Relaxed structures from a DFT study of adsorbed atomic O on the (0001) surface of Ru (P63/mmc); unreconstructed, on the vicinal (01-19) surface with terraces 10.5 Å wide on average, between A and B steps in turn, one O per 8.1 Å of step

They can include metastable forms, forms that only their symmetry keeps from distorting, and reference structures, such as a clean host or a free molecule. Many lattices were held, and may come from another functional.

A slab (1 O and 138 Ru atoms), relaxed in PBEsol with the first 69 atoms held:
139
Lattice="8.0601 0 0 4.0301 21.3647 0 0 0 24.2" pbc="T T F"
Ru 2.687 12.112 5.488
Ru 5.373 12.112 5.488
Ru 8.06 12.112 5.488
Ru 1.343 1.81 5.565
Ru 4.03 1.81 5.565
Ru 6.717 1.81 5.565
Ru 4.03 14.392 5.949
Ru 6.717 14.392 5.949
Ru 9.403 14.392 5.949
Ru 2.687 4.09 6.026
Ru 5.373 4.09 6.026
Ru 8.06 4.09 6.026
Ru 5.373 16.673 6.41
Ru 8.06 16.673 6.41
Ru 10.747 16.673 6.41
Ru 1.343 6.371 6.487
Ru 4.03 6.371 6.487
Ru 6.717 6.371 6.487
Ru 2.687 8.651 6.949
Ru 5.373 8.651 6.949
Ru 8.06 8.651 6.949
Ru 4.03 18.954 6.872
Ru 6.717 18.954 6.872
Ru 9.403 18.954 6.872
Ru 5.373 21.234 7.333
Ru 8.06 21.234 7.333
Ru 10.747 21.234 7.333
Ru 4.03 10.932 7.41
Ru 6.717 10.932 7.41
Ru 9.403 10.932 7.41
Ru 2.687 2.15 7.794
Ru 5.373 2.15 7.794
Ru 8.06 2.15 7.794
Ru 2.687 13.213 7.871
Ru 5.373 13.213 7.871
Ru 8.06 13.213 7.871
Ru 1.343 4.431 8.255
Ru 4.03 4.431 8.255
Ru 6.717 4.431 8.255
Ru 4.03 15.493 8.332
Ru 6.717 15.493 8.332
Ru 9.403 15.493 8.332
Ru 2.687 6.711 8.717
Ru 5.373 6.711 8.717
Ru 8.06 6.711 8.717
Ru 5.373 17.774 8.793
Ru 8.06 17.774 8.793
Ru 10.747 17.774 8.793
Ru 4.03 8.992 9.178
Ru 6.717 8.992 9.178
Ru 9.403 8.992 9.178
Ru 4.03 20.054 9.255
Ru 6.717 20.054 9.255
Ru 9.403 20.054 9.255
Ru 2.687 11.272 9.639
Ru 5.373 11.272 9.639
Ru 8.06 11.272 9.639
Ru 1.343 0.97 9.716
Ru 4.03 0.97 9.716
Ru 6.717 0.97 9.716
Ru 4.03 13.553 10.1
Ru 6.717 13.553 10.1
Ru 9.403 13.553 10.1
Ru 2.687 3.251 10.177
Ru 5.373 3.251 10.177
Ru 8.06 3.251 10.177
Ru 5.373 15.834 10.562
Ru 8.06 15.834 10.562
Ru 10.747 15.834 10.562
Ru 1.343 5.531 10.636
Ru 4.03 5.531 10.636
Ru 6.717 5.531 10.638
Ru 4.029 18.116 11.017
Ru 6.717 18.122 11.003
Ru 9.405 18.116 11.017
Ru 2.687 7.819 11.092
Ru 5.373 7.821 11.092
Ru 8.061 7.821 11.092
Ru 5.377 20.417 11.492
Ru 8.056 20.417 11.492
Ru 10.747 20.415 11.513
Ru 4.029 10.114 11.559
Ru 6.717 10.114 11.557
Ru 9.404 10.114 11.559
Ru 2.687 1.31 11.966
Ru 5.375 1.309 11.965
Ru 8.059 1.309 11.965
Ru 2.687 12.377 12.034
Ru 5.375 12.376 12.037
Ru 8.059 12.376 12.037
Ru 1.343 3.588 12.424
Ru 4.03 3.588 12.424
Ru 6.717 3.583 12.428
Ru 6.717 14.646 12.515
Ru 4.032 14.655 12.518
Ru 9.401 14.655 12.518
Ru 2.687 5.862 12.875
Ru 5.374 5.865 12.875
Ru 8.06 5.865 12.875
Ru 5.385 16.921 12.938
Ru 8.049 16.921 12.938
Ru 10.747 16.921 12.942
Ru 4.03 8.137 13.32
Ru 6.717 8.141 13.319
Ru 9.403 8.137 13.32
Ru 4.04 19.213 13.389
Ru 6.717 19.202 13.379
Ru 9.394 19.213 13.389
Ru 2.687 10.465 13.825
Ru 5.375 10.46 13.825
Ru 8.059 10.46 13.825
Ru 1.344 0.164 13.883
Ru 4.03 0.164 13.883
Ru 6.717 0.186 13.907
Ru 4.031 12.735 14.203
Ru 6.717 12.735 14.206
Ru 9.402 12.735 14.203
Ru 2.687 2.434 14.268
Ru 5.372 2.427 14.275
Ru 8.062 2.427 14.275
Ru 5.373 14.992 14.645
Ru 8.06 14.992 14.645
Ru 10.747 14.956 14.642
Ru 1.343 4.694 14.725
Ru 4.031 4.694 14.725
Ru 6.717 4.692 14.725
Ru 3.999 17.312 15.147
Ru 6.717 17.33 15.089
Ru 9.434 17.312 15.147
Ru 2.687 7.007 15.161
Ru 5.372 7.009 15.162
Ru 8.061 7.009 15.162
Ru 10.747 19.441 15.485
Ru 5.423 19.499 15.489
Ru 8.011 19.499 15.489
Ru 4.03 9.166 15.583
Ru 6.717 9.165 15.584
Ru 9.403 9.166 15.583
O 10.747 17.796 16.641

A slab (1 O and 138 Ru atoms), relaxed in PBEsol with the first 69 atoms held:
139
Lattice="8.0601 0 0 4.0301 21.3647 0 0 0 24.2" pbc="T T F"
Ru 2.687 12.112 5.488
Ru 5.373 12.112 5.488
Ru 8.06 12.112 5.488
Ru 1.343 1.81 5.565
Ru 4.03 1.81 5.565
Ru 6.717 1.81 5.565
Ru 4.03 14.392 5.949
Ru 6.717 14.392 5.949
Ru 9.403 14.392 5.949
Ru 2.687 4.09 6.026
Ru 5.373 4.09 6.026
Ru 8.06 4.09 6.026
Ru 5.373 16.673 6.41
Ru 8.06 16.673 6.41
Ru 10.747 16.673 6.41
Ru 1.343 6.371 6.487
Ru 4.03 6.371 6.487
Ru 6.717 6.371 6.487
Ru 2.687 8.651 6.949
Ru 5.373 8.651 6.949
Ru 8.06 8.651 6.949
Ru 4.03 18.954 6.872
Ru 6.717 18.954 6.872
Ru 9.403 18.954 6.872
Ru 5.373 21.234 7.333
Ru 8.06 21.234 7.333
Ru 10.747 21.234 7.333
Ru 4.03 10.932 7.41
Ru 6.717 10.932 7.41
Ru 9.403 10.932 7.41
Ru 2.687 2.15 7.794
Ru 5.373 2.15 7.794
Ru 8.06 2.15 7.794
Ru 2.687 13.213 7.871
Ru 5.373 13.213 7.871
Ru 8.06 13.213 7.871
Ru 1.343 4.431 8.255
Ru 4.03 4.431 8.255
Ru 6.717 4.431 8.255
Ru 4.03 15.493 8.332
Ru 6.717 15.493 8.332
Ru 9.403 15.493 8.332
Ru 2.687 6.711 8.717
Ru 5.373 6.711 8.717
Ru 8.06 6.711 8.717
Ru 5.373 17.774 8.793
Ru 8.06 17.774 8.793
Ru 10.747 17.774 8.793
Ru 4.03 8.992 9.178
Ru 6.717 8.992 9.178
Ru 9.403 8.992 9.178
Ru 4.03 20.054 9.255
Ru 6.717 20.054 9.255
Ru 9.403 20.054 9.255
Ru 2.687 11.272 9.639
Ru 5.373 11.272 9.639
Ru 8.06 11.272 9.639
Ru 1.343 0.97 9.716
Ru 4.03 0.97 9.716
Ru 6.717 0.97 9.716
Ru 4.03 13.553 10.1
Ru 6.717 13.553 10.1
Ru 9.403 13.553 10.1
Ru 2.687 3.251 10.177
Ru 5.373 3.251 10.177
Ru 8.06 3.251 10.177
Ru 5.373 15.834 10.562
Ru 8.06 15.834 10.562
Ru 10.747 15.834 10.562
Ru 1.345 5.533 10.636
Ru 4.03 5.531 10.634
Ru 6.715 5.533 10.636
Ru 4.03 18.122 11.008
Ru 6.716 18.124 11.009
Ru 9.404 18.124 11.009
Ru 2.688 7.82 11.093
Ru 5.372 7.82 11.093
Ru 8.06 7.824 11.099
Ru 5.373 20.413 11.495
Ru 8.06 20.416 11.493
Ru 10.748 20.413 11.495
Ru 4.03 10.114 11.568
Ru 6.72 10.115 11.571
Ru 9.4 10.115 11.571
Ru 2.686 1.309 11.964
Ru 5.374 1.309 11.964
Ru 8.06 1.312 11.965
Ru 2.69 12.394 12.033
Ru 5.37 12.394 12.033
Ru 8.06 12.372 12.047
Ru 1.342 3.584 12.422
Ru 4.03 3.585 12.426
Ru 6.718 3.584 12.422
Ru 4.03 14.668 12.491
Ru 6.714 14.659 12.507
Ru 9.406 14.659 12.507
Ru 2.685 5.856 12.872
Ru 5.375 5.856 12.872
Ru 8.06 5.851 12.868
Ru 5.376 16.932 12.94
Ru 8.06 16.937 12.942
Ru 10.744 16.932 12.94
Ru 4.03 8.12 13.326
Ru 6.71 8.15 13.326
Ru 9.41 8.15 13.326
Ru 4.03 19.214 13.395
Ru 6.719 19.217 13.398
Ru 9.401 19.217 13.398
Ru 8.06 10.449 13.835
Ru 1.344 0.161 13.882
Ru 4.03 0.16 13.877
Ru 6.716 0.161 13.882
Ru 2.692 10.468 13.858
Ru 5.368 10.468 13.858
Ru 4.03 12.772 14.243
Ru 6.758 12.769 14.207
Ru 9.362 12.769 14.207
Ru 2.685 2.423 14.269
Ru 5.375 2.423 14.269
Ru 8.06 2.427 14.272
Ru 5.374 14.998 14.637
Ru 8.06 15.002 14.643
Ru 10.747 14.998 14.637
Ru 1.339 4.676 14.722
Ru 4.03 4.684 14.726
Ru 6.721 4.676 14.722
Ru 4.03 17.315 15.096
Ru 6.713 17.316 15.098
Ru 9.407 17.316 15.098
Ru 2.688 6.988 15.162
Ru 5.372 6.988 15.162
Ru 8.06 6.995 15.151
O 4.03 11.106 15.423
Ru 5.373 19.467 15.5
Ru 8.06 19.463 15.505
Ru 10.747 19.467 15.5
Ru 4.03 9.077 15.629
Ru 6.754 9.116 15.616
Ru 9.366 9.116 15.616

A slab (1 O and 138 Ru atoms), relaxed in PBEsol with the first 69 atoms held:
139
Lattice="8.0601 0 0 4.0301 21.3647 0 0 0 24.2" pbc="T T F"
Ru 2.687 12.112 5.488
Ru 5.373 12.112 5.488
Ru 8.06 12.112 5.488
Ru 1.343 1.81 5.565
Ru 4.03 1.81 5.565
Ru 6.717 1.81 5.565
Ru 4.03 14.392 5.949
Ru 6.717 14.392 5.949
Ru 9.403 14.392 5.949
Ru 2.687 4.09 6.026
Ru 5.373 4.09 6.026
Ru 8.06 4.09 6.026
Ru 5.373 16.673 6.41
Ru 8.06 16.673 6.41
Ru 10.747 16.673 6.41
Ru 1.343 6.371 6.487
Ru 4.03 6.371 6.487
Ru 6.717 6.371 6.487
Ru 2.687 8.651 6.949
Ru 5.373 8.651 6.949
Ru 8.06 8.651 6.949
Ru 4.03 18.954 6.872
Ru 6.717 18.954 6.872
Ru 9.403 18.954 6.872
Ru 5.373 21.234 7.333
Ru 8.06 21.234 7.333
Ru 10.747 21.234 7.333
Ru 4.03 10.932 7.41
Ru 6.717 10.932 7.41
Ru 9.403 10.932 7.41
Ru 2.687 2.15 7.794
Ru 5.373 2.15 7.794
Ru 8.06 2.15 7.794
Ru 2.687 13.213 7.871
Ru 5.373 13.213 7.871
Ru 8.06 13.213 7.871
Ru 1.343 4.431 8.255
Ru 4.03 4.431 8.255
Ru 6.717 4.431 8.255
Ru 4.03 15.493 8.332
Ru 6.717 15.493 8.332
Ru 9.403 15.493 8.332
Ru 2.687 6.711 8.717
Ru 5.373 6.711 8.717
Ru 8.06 6.711 8.717
Ru 5.373 17.774 8.793
Ru 8.06 17.774 8.793
Ru 10.747 17.774 8.793
Ru 4.03 8.992 9.178
Ru 6.717 8.992 9.178
Ru 9.403 8.992 9.178
Ru 4.03 20.054 9.255
Ru 6.717 20.054 9.255
Ru 9.403 20.054 9.255
Ru 2.687 11.272 9.639
Ru 5.373 11.272 9.639
Ru 8.06 11.272 9.639
Ru 1.343 0.97 9.716
Ru 4.03 0.97 9.716
Ru 6.717 0.97 9.716
Ru 4.03 13.553 10.1
Ru 6.717 13.553 10.1
Ru 9.403 13.553 10.1
Ru 2.687 3.251 10.177
Ru 5.373 3.251 10.177
Ru 8.06 3.251 10.177
Ru 5.373 15.834 10.562
Ru 8.06 15.834 10.562
Ru 10.747 15.834 10.562
Ru 1.345 5.534 10.633
Ru 4.028 5.534 10.633
Ru 6.717 5.527 10.637
Ru 4.029 18.12 11.009
Ru 6.717 18.121 11.008
Ru 9.404 18.12 11.009
Ru 2.687 7.816 11.101
Ru 5.376 7.822 11.089
Ru 8.057 7.822 11.089
Ru 5.375 20.415 11.495
Ru 8.058 20.415 11.495
Ru 10.747 20.415 11.495
Ru 4.032 10.115 11.571
Ru 6.717 10.116 11.558
Ru 9.402 10.115 11.571
Ru 2.687 1.311 11.965
Ru 5.373 1.311 11.969
Ru 8.061 1.311 11.969
Ru 2.687 12.383 12.04
Ru 5.371 12.382 12.037
Ru 8.063 12.382 12.037
Ru 1.339 3.588 12.429
Ru 4.034 3.588 12.429
Ru 6.717 3.578 12.423
Ru 4.031 14.652 12.515
Ru 6.717 14.66 12.509
Ru 9.402 14.652 12.515
Ru 2.687 5.856 12.875
Ru 5.369 5.862 12.872
Ru 8.065 5.862 12.872
Ru 5.373 16.929 12.942
Ru 8.061 16.929 12.942
Ru 10.747 16.928 12.944
Ru 4.036 8.133 13.31
Ru 6.717 8.142 13.311
Ru 9.397 8.133 13.31
Ru 4.032 19.213 13.396
Ru 6.717 19.211 13.396
Ru 9.402 19.213 13.396
Ru 2.687 10.468 13.817
Ru 5.389 10.475 13.821
Ru 8.045 10.475 13.821
Ru 1.341 0.165 13.883
Ru 4.032 0.165 13.883
Ru 6.717 0.156 13.884
Ru 4.03 12.738 14.204
Ru 9.403 12.738 14.204
Ru 6.717 12.752 14.207
Ru 2.687 2.424 14.269
Ru 5.367 2.424 14.274
Ru 8.066 2.424 14.274
Ru 5.376 15 14.648
Ru 8.058 15 14.648
Ru 1.337 4.695 14.722
Ru 4.036 4.695 14.722
Ru 6.717 4.701 14.725
Ru 10.747 14.998 14.651
Ru 5.423 6.974 15.15
Ru 8.011 6.974 15.15
Ru 4.031 17.311 15.099
Ru 6.717 17.308 15.097
Ru 9.403 17.311 15.099
Ru 2.687 7.029 15.216
Ru 5.374 19.467 15.497
Ru 8.06 19.467 15.497
Ru 10.747 19.465 15.498
Ru 4.003 9.144 15.603
Ru 9.43 9.144 15.603
Ru 6.717 9.174 15.561
O 2.687 8.268 16.851

A slab (1 O and 138 Ru atoms), relaxed in PBEsol with the first 69 atoms held:
139
Lattice="8.0601 0 0 4.0301 21.3647 0 0 0 24.2" pbc="T T F"
Ru 2.687 12.112 5.488
Ru 5.373 12.112 5.488
Ru 8.06 12.112 5.488
Ru 1.343 1.81 5.565
Ru 4.03 1.81 5.565
Ru 6.717 1.81 5.565
Ru 4.03 14.392 5.949
Ru 6.717 14.392 5.949
Ru 9.403 14.392 5.949
Ru 2.687 4.09 6.026
Ru 5.373 4.09 6.026
Ru 8.06 4.09 6.026
Ru 5.373 16.673 6.41
Ru 8.06 16.673 6.41
Ru 10.747 16.673 6.41
Ru 1.343 6.371 6.487
Ru 4.03 6.371 6.487
Ru 6.717 6.371 6.487
Ru 2.687 8.651 6.949
Ru 5.373 8.651 6.949
Ru 8.06 8.651 6.949
Ru 4.03 18.954 6.872
Ru 6.717 18.954 6.872
Ru 9.403 18.954 6.872
Ru 5.373 21.234 7.333
Ru 8.06 21.234 7.333
Ru 10.747 21.234 7.333
Ru 4.03 10.932 7.41
Ru 6.717 10.932 7.41
Ru 9.403 10.932 7.41
Ru 2.687 2.15 7.794
Ru 5.373 2.15 7.794
Ru 8.06 2.15 7.794
Ru 2.687 13.213 7.871
Ru 5.373 13.213 7.871
Ru 8.06 13.213 7.871
Ru 1.343 4.431 8.255
Ru 4.03 4.431 8.255
Ru 6.717 4.431 8.255
Ru 4.03 15.493 8.332
Ru 6.717 15.493 8.332
Ru 9.403 15.493 8.332
Ru 2.687 6.711 8.717
Ru 5.373 6.711 8.717
Ru 8.06 6.711 8.717
Ru 5.373 17.774 8.793
Ru 8.06 17.774 8.793
Ru 10.747 17.774 8.793
Ru 4.03 8.992 9.178
Ru 6.717 8.992 9.178
Ru 9.403 8.992 9.178
Ru 4.03 20.054 9.255
Ru 6.717 20.054 9.255
Ru 9.403 20.054 9.255
Ru 2.687 11.272 9.639
Ru 5.373 11.272 9.639
Ru 8.06 11.272 9.639
Ru 1.343 0.97 9.716
Ru 4.03 0.97 9.716
Ru 6.717 0.97 9.716
Ru 4.03 13.553 10.1
Ru 6.717 13.553 10.1
Ru 9.403 13.553 10.1
Ru 2.687 3.251 10.177
Ru 5.373 3.251 10.177
Ru 8.06 3.251 10.177
Ru 5.373 15.834 10.562
Ru 8.06 15.834 10.562
Ru 10.747 15.834 10.562
Ru 1.343 5.53 10.636
Ru 4.03 5.53 10.637
Ru 6.717 5.53 10.637
Ru 4.025 18.118 10.992
Ru 6.722 18.118 10.992
Ru 9.403 18.124 11.008
Ru 2.685 7.82 11.093
Ru 5.373 7.822 11.092
Ru 8.061 7.82 11.093
Ru 5.373 20.411 11.501
Ru 8.059 20.409 11.5
Ru 10.748 20.409 11.5
Ru 4.029 10.111 11.557
Ru 6.718 10.111 11.557
Ru 9.403 10.114 11.558
Ru 5.373 1.317 11.945
Ru 2.69 1.308 11.969
Ru 8.057 1.308 11.969
Ru 2.686 12.377 12.037
Ru 5.373 12.379 12.036
Ru 8.061 12.377 12.037
Ru 1.343 3.587 12.427
Ru 4.03 3.583 12.425
Ru 6.717 3.583 12.425
Ru 4.03 14.648 12.509
Ru 6.717 14.648 12.509
Ru 9.403 14.655 12.506
Ru 2.686 5.862 12.877
Ru 5.373 5.865 12.875
Ru 8.061 5.862 12.877
Ru 5.373 16.92 12.935
Ru 8.074 16.928 12.957
Ru 10.733 16.928 12.957
Ru 4.031 8.136 13.32
Ru 6.715 8.136 13.32
Ru 9.403 8.138 13.324
Ru 4.038 19.21 13.39
Ru 6.709 19.21 13.39
Ru 9.403 19.214 13.379
Ru 2.683 10.467 13.825
Ru 5.373 10.465 13.821
Ru 8.064 10.467 13.825
Ru 1.343 0.156 13.876
Ru 4.023 0.159 13.897
Ru 6.723 0.159 13.897
Ru 4.035 12.712 14.198
Ru 6.712 12.712 14.198
Ru 9.403 12.732 14.2
Ru 2.688 2.428 14.27
Ru 5.373 2.427 14.273
Ru 8.059 2.428 14.27
Ru 5.373 14.998 14.644
Ru 1.343 4.692 14.728
Ru 4.033 4.687 14.724
Ru 6.714 4.687 14.724
Ru 8.07 15.018 14.658
Ru 10.737 15.018 14.658
Ru 9.403 17.203 15.137
Ru 4.079 17.253 15.07
Ru 6.667 17.253 15.07
Ru 2.686 7.009 15.163
Ru 5.373 7.01 15.161
Ru 8.06 7.009 15.163
Ru 5.373 19.424 15.511
Ru 7.966 19.59 15.528
Ru 10.841 19.59 15.528
Ru 4.03 9.169 15.581
Ru 6.717 9.169 15.581
Ru 9.403 9.167 15.586
O 9.403 18.662 16.505

A slab (1 O and 138 Ru atoms), relaxed in PBEsol with the first 69 atoms held:
139
Lattice="8.0601 0 0 4.0301 21.3647 0 0 0 24.2" pbc="T T F"
Ru 2.687 12.112 5.488
Ru 5.373 12.112 5.488
Ru 8.06 12.112 5.488
Ru 1.343 1.81 5.565
Ru 4.03 1.81 5.565
Ru 6.717 1.81 5.565
Ru 4.03 14.392 5.949
Ru 6.717 14.392 5.949
Ru 9.403 14.392 5.949
Ru 2.687 4.09 6.026
Ru 5.373 4.09 6.026
Ru 8.06 4.09 6.026
Ru 5.373 16.673 6.41
Ru 8.06 16.673 6.41
Ru 10.747 16.673 6.41
Ru 1.343 6.371 6.487
Ru 4.03 6.371 6.487
Ru 6.717 6.371 6.487
Ru 2.687 8.651 6.949
Ru 5.373 8.651 6.949
Ru 8.06 8.651 6.949
Ru 4.03 18.954 6.872
Ru 6.717 18.954 6.872
Ru 9.403 18.954 6.872
Ru 5.373 21.234 7.333
Ru 8.06 21.234 7.333
Ru 10.747 21.234 7.333
Ru 4.03 10.932 7.41
Ru 6.717 10.932 7.41
Ru 9.403 10.932 7.41
Ru 2.687 2.15 7.794
Ru 5.373 2.15 7.794
Ru 8.06 2.15 7.794
Ru 2.687 13.213 7.871
Ru 5.373 13.213 7.871
Ru 8.06 13.213 7.871
Ru 1.343 4.431 8.255
Ru 4.03 4.431 8.255
Ru 6.717 4.431 8.255
Ru 4.03 15.493 8.332
Ru 6.717 15.493 8.332
Ru 9.403 15.493 8.332
Ru 2.687 6.711 8.717
Ru 5.373 6.711 8.717
Ru 8.06 6.711 8.717
Ru 5.373 17.774 8.793
Ru 8.06 17.774 8.793
Ru 10.747 17.774 8.793
Ru 4.03 8.992 9.178
Ru 6.717 8.992 9.178
Ru 9.403 8.992 9.178
Ru 4.03 20.054 9.255
Ru 6.717 20.054 9.255
Ru 9.403 20.054 9.255
Ru 2.687 11.272 9.639
Ru 5.373 11.272 9.639
Ru 8.06 11.272 9.639
Ru 1.343 0.97 9.716
Ru 4.03 0.97 9.716
Ru 6.717 0.97 9.716
Ru 4.03 13.553 10.1
Ru 6.717 13.553 10.1
Ru 9.403 13.553 10.1
Ru 2.687 3.251 10.177
Ru 5.373 3.251 10.177
Ru 8.06 3.251 10.177
Ru 5.373 15.834 10.562
Ru 8.06 15.834 10.562
Ru 10.747 15.834 10.562
Ru 1.347 5.532 10.636
Ru 4.027 5.532 10.636
Ru 6.717 5.532 10.637
Ru 4.028 18.121 11.008
Ru 6.717 18.122 11.008
Ru 9.405 18.121 11.008
Ru 2.687 7.821 11.094
Ru 5.369 7.822 11.094
Ru 8.064 7.822 11.094
Ru 5.374 20.414 11.493
Ru 8.059 20.414 11.493
Ru 10.747 20.413 11.493
Ru 4.019 10.115 11.581
Ru 6.717 10.115 11.554
Ru 9.414 10.115 11.581
Ru 2.687 1.312 11.965
Ru 5.371 1.311 11.96
Ru 8.062 1.311 11.96
Ru 2.687 12.381 12.047
Ru 5.372 12.379 12.039
Ru 8.061 12.379 12.039
Ru 1.343 3.585 12.426
Ru 4.03 3.585 12.426
Ru 6.717 3.578 12.417
Ru 4.032 14.656 12.516
Ru 6.717 14.66 12.51
Ru 9.401 14.656 12.516
Ru 2.687 5.871 12.881
Ru 5.372 5.858 12.87
Ru 8.062 5.858 12.87
Ru 5.373 16.935 12.941
Ru 8.061 16.935 12.941
Ru 10.747 16.935 12.943
Ru 4.036 8.136 13.332
Ru 6.717 8.131 13.311
Ru 9.398 8.136 13.332
Ru 4.033 19.215 13.392
Ru 6.717 19.218 13.393
Ru 9.401 19.215 13.392
Ru 5.402 10.464 13.807
Ru 8.031 10.464 13.807
Ru 1.344 0.163 13.878
Ru 4.03 0.163 13.878
Ru 6.717 0.173 13.883
Ru 2.687 10.5 13.912
Ru 4.039 12.788 14.207
Ru 6.717 12.756 14.206
Ru 9.395 12.788 14.207
Ru 2.687 2.428 14.27
Ru 5.38 2.41 14.269
Ru 8.053 2.41 14.269
Ru 5.379 15.011 14.647
Ru 8.054 15.011 14.647
Ru 10.747 15.008 14.65
Ru 1.348 4.699 14.724
Ru 4.026 4.699 14.724
Ru 6.717 4.678 14.718
Ru 4.03 17.32 15.099
Ru 6.717 17.322 15.099
Ru 9.404 17.32 15.099
Ru 2.687 6.958 15.16
Ru 5.396 6.962 15.165
Ru 8.037 6.962 15.165
Ru 5.374 19.475 15.496
Ru 8.059 19.475 15.496
Ru 10.747 19.477 15.494
Ru 6.717 9.136 15.572
Ru 4.097 9.177 15.602
Ru 9.337 9.177 15.602
O 2.687 10.501 16.004

A slab (1 O and 138 Ru atoms), relaxed in PBEsol with the first 69 atoms held:
139
Lattice="8.0601 0 0 4.0301 21.3647 0 0 0 24.2" pbc="T T F"
Ru 2.687 12.112 5.488
Ru 5.373 12.112 5.488
Ru 8.06 12.112 5.488
Ru 1.343 1.81 5.565
Ru 4.03 1.81 5.565
Ru 6.717 1.81 5.565
Ru 4.03 14.392 5.949
Ru 6.717 14.392 5.949
Ru 9.403 14.392 5.949
Ru 2.687 4.09 6.026
Ru 5.373 4.09 6.026
Ru 8.06 4.09 6.026
Ru 5.373 16.673 6.41
Ru 8.06 16.673 6.41
Ru 10.747 16.673 6.41
Ru 1.343 6.371 6.487
Ru 4.03 6.371 6.487
Ru 6.717 6.371 6.487
Ru 2.687 8.651 6.949
Ru 5.373 8.651 6.949
Ru 8.06 8.651 6.949
Ru 4.03 18.954 6.872
Ru 6.717 18.954 6.872
Ru 9.403 18.954 6.872
Ru 5.373 21.234 7.333
Ru 8.06 21.234 7.333
Ru 10.747 21.234 7.333
Ru 4.03 10.932 7.41
Ru 6.717 10.932 7.41
Ru 9.403 10.932 7.41
Ru 2.687 2.15 7.794
Ru 5.373 2.15 7.794
Ru 8.06 2.15 7.794
Ru 2.687 13.213 7.871
Ru 5.373 13.213 7.871
Ru 8.06 13.213 7.871
Ru 1.343 4.431 8.255
Ru 4.03 4.431 8.255
Ru 6.717 4.431 8.255
Ru 4.03 15.493 8.332
Ru 6.717 15.493 8.332
Ru 9.403 15.493 8.332
Ru 2.687 6.711 8.717
Ru 5.373 6.711 8.717
Ru 8.06 6.711 8.717
Ru 5.373 17.774 8.793
Ru 8.06 17.774 8.793
Ru 10.747 17.774 8.793
Ru 4.03 8.992 9.178
Ru 6.717 8.992 9.178
Ru 9.403 8.992 9.178
Ru 4.03 20.054 9.255
Ru 6.717 20.054 9.255
Ru 9.403 20.054 9.255
Ru 2.687 11.272 9.639
Ru 5.373 11.272 9.639
Ru 8.06 11.272 9.639
Ru 1.343 0.97 9.716
Ru 4.03 0.97 9.716
Ru 6.717 0.97 9.716
Ru 4.03 13.553 10.1
Ru 6.717 13.553 10.1
Ru 9.403 13.553 10.1
Ru 2.687 3.251 10.177
Ru 5.373 3.251 10.177
Ru 8.06 3.251 10.177
Ru 5.373 15.834 10.562
Ru 8.06 15.834 10.562
Ru 10.747 15.834 10.562
Ru 1.343 5.532 10.637
Ru 4.03 5.532 10.637
Ru 6.717 5.532 10.637
Ru 4.029 18.121 11.009
Ru 6.717 18.122 11.009
Ru 9.404 18.121 11.009
Ru 2.687 7.826 11.083
Ru 5.37 7.825 11.098
Ru 8.063 7.825 11.098
Ru 5.375 20.415 11.494
Ru 8.059 20.415 11.494
Ru 10.747 20.41 11.494
Ru 4.035 10.114 11.565
Ru 6.717 10.119 11.559
Ru 9.398 10.114 11.565
Ru 2.687 1.313 11.968
Ru 5.373 1.312 11.96
Ru 8.06 1.312 11.96
Ru 2.687 12.387 12.04
Ru 5.375 12.385 12.034
Ru 8.059 12.385 12.034
Ru 1.347 3.587 12.425
Ru 4.026 3.587 12.425
Ru 6.717 3.59 12.427
Ru 4.029 14.653 12.513
Ru 6.717 14.657 12.51
Ru 9.404 14.653 12.513
Ru 2.687 5.868 12.882
Ru 5.379 5.868 12.879
Ru 8.054 5.868 12.879
Ru 5.373 16.929 12.942
Ru 8.06 16.929 12.942
Ru 10.747 16.929 12.943
Ru 6.717 8.136 13.31
Ru 4.037 8.152 13.337
Ru 9.397 8.152 13.337
Ru 4.032 19.212 13.395
Ru 6.717 19.214 13.397
Ru 9.401 19.212 13.395
Ru 2.687 10.464 13.761
Ru 5.367 10.463 13.848
Ru 8.067 10.463 13.848
Ru 1.344 0.16 13.877
Ru 4.03 0.16 13.877
Ru 6.717 0.166 13.882
Ru 4.032 12.744 14.202
Ru 9.402 12.744 14.202
Ru 6.717 12.754 14.209
Ru 2.687 2.43 14.273
Ru 5.383 2.416 14.268
Ru 8.05 2.416 14.268
Ru 5.375 14.995 14.646
Ru 8.059 14.995 14.646
Ru 1.342 4.701 14.726
Ru 4.031 4.701 14.726
Ru 6.717 4.67 14.722
Ru 10.747 14.997 14.65
Ru 2.687 6.926 15.146
Ru 4.028 17.31 15.097
Ru 6.717 17.309 15.096
Ru 9.405 17.31 15.097
Ru 5.37 7.011 15.173
Ru 8.063 7.011 15.173
Ru 5.374 19.463 15.5
Ru 8.06 19.463 15.5
Ru 10.747 19.467 15.495
Ru 6.717 9.164 15.573
Ru 4.094 9.178 15.651
Ru 9.339 9.178 15.651
O 2.687 9.589 16.827
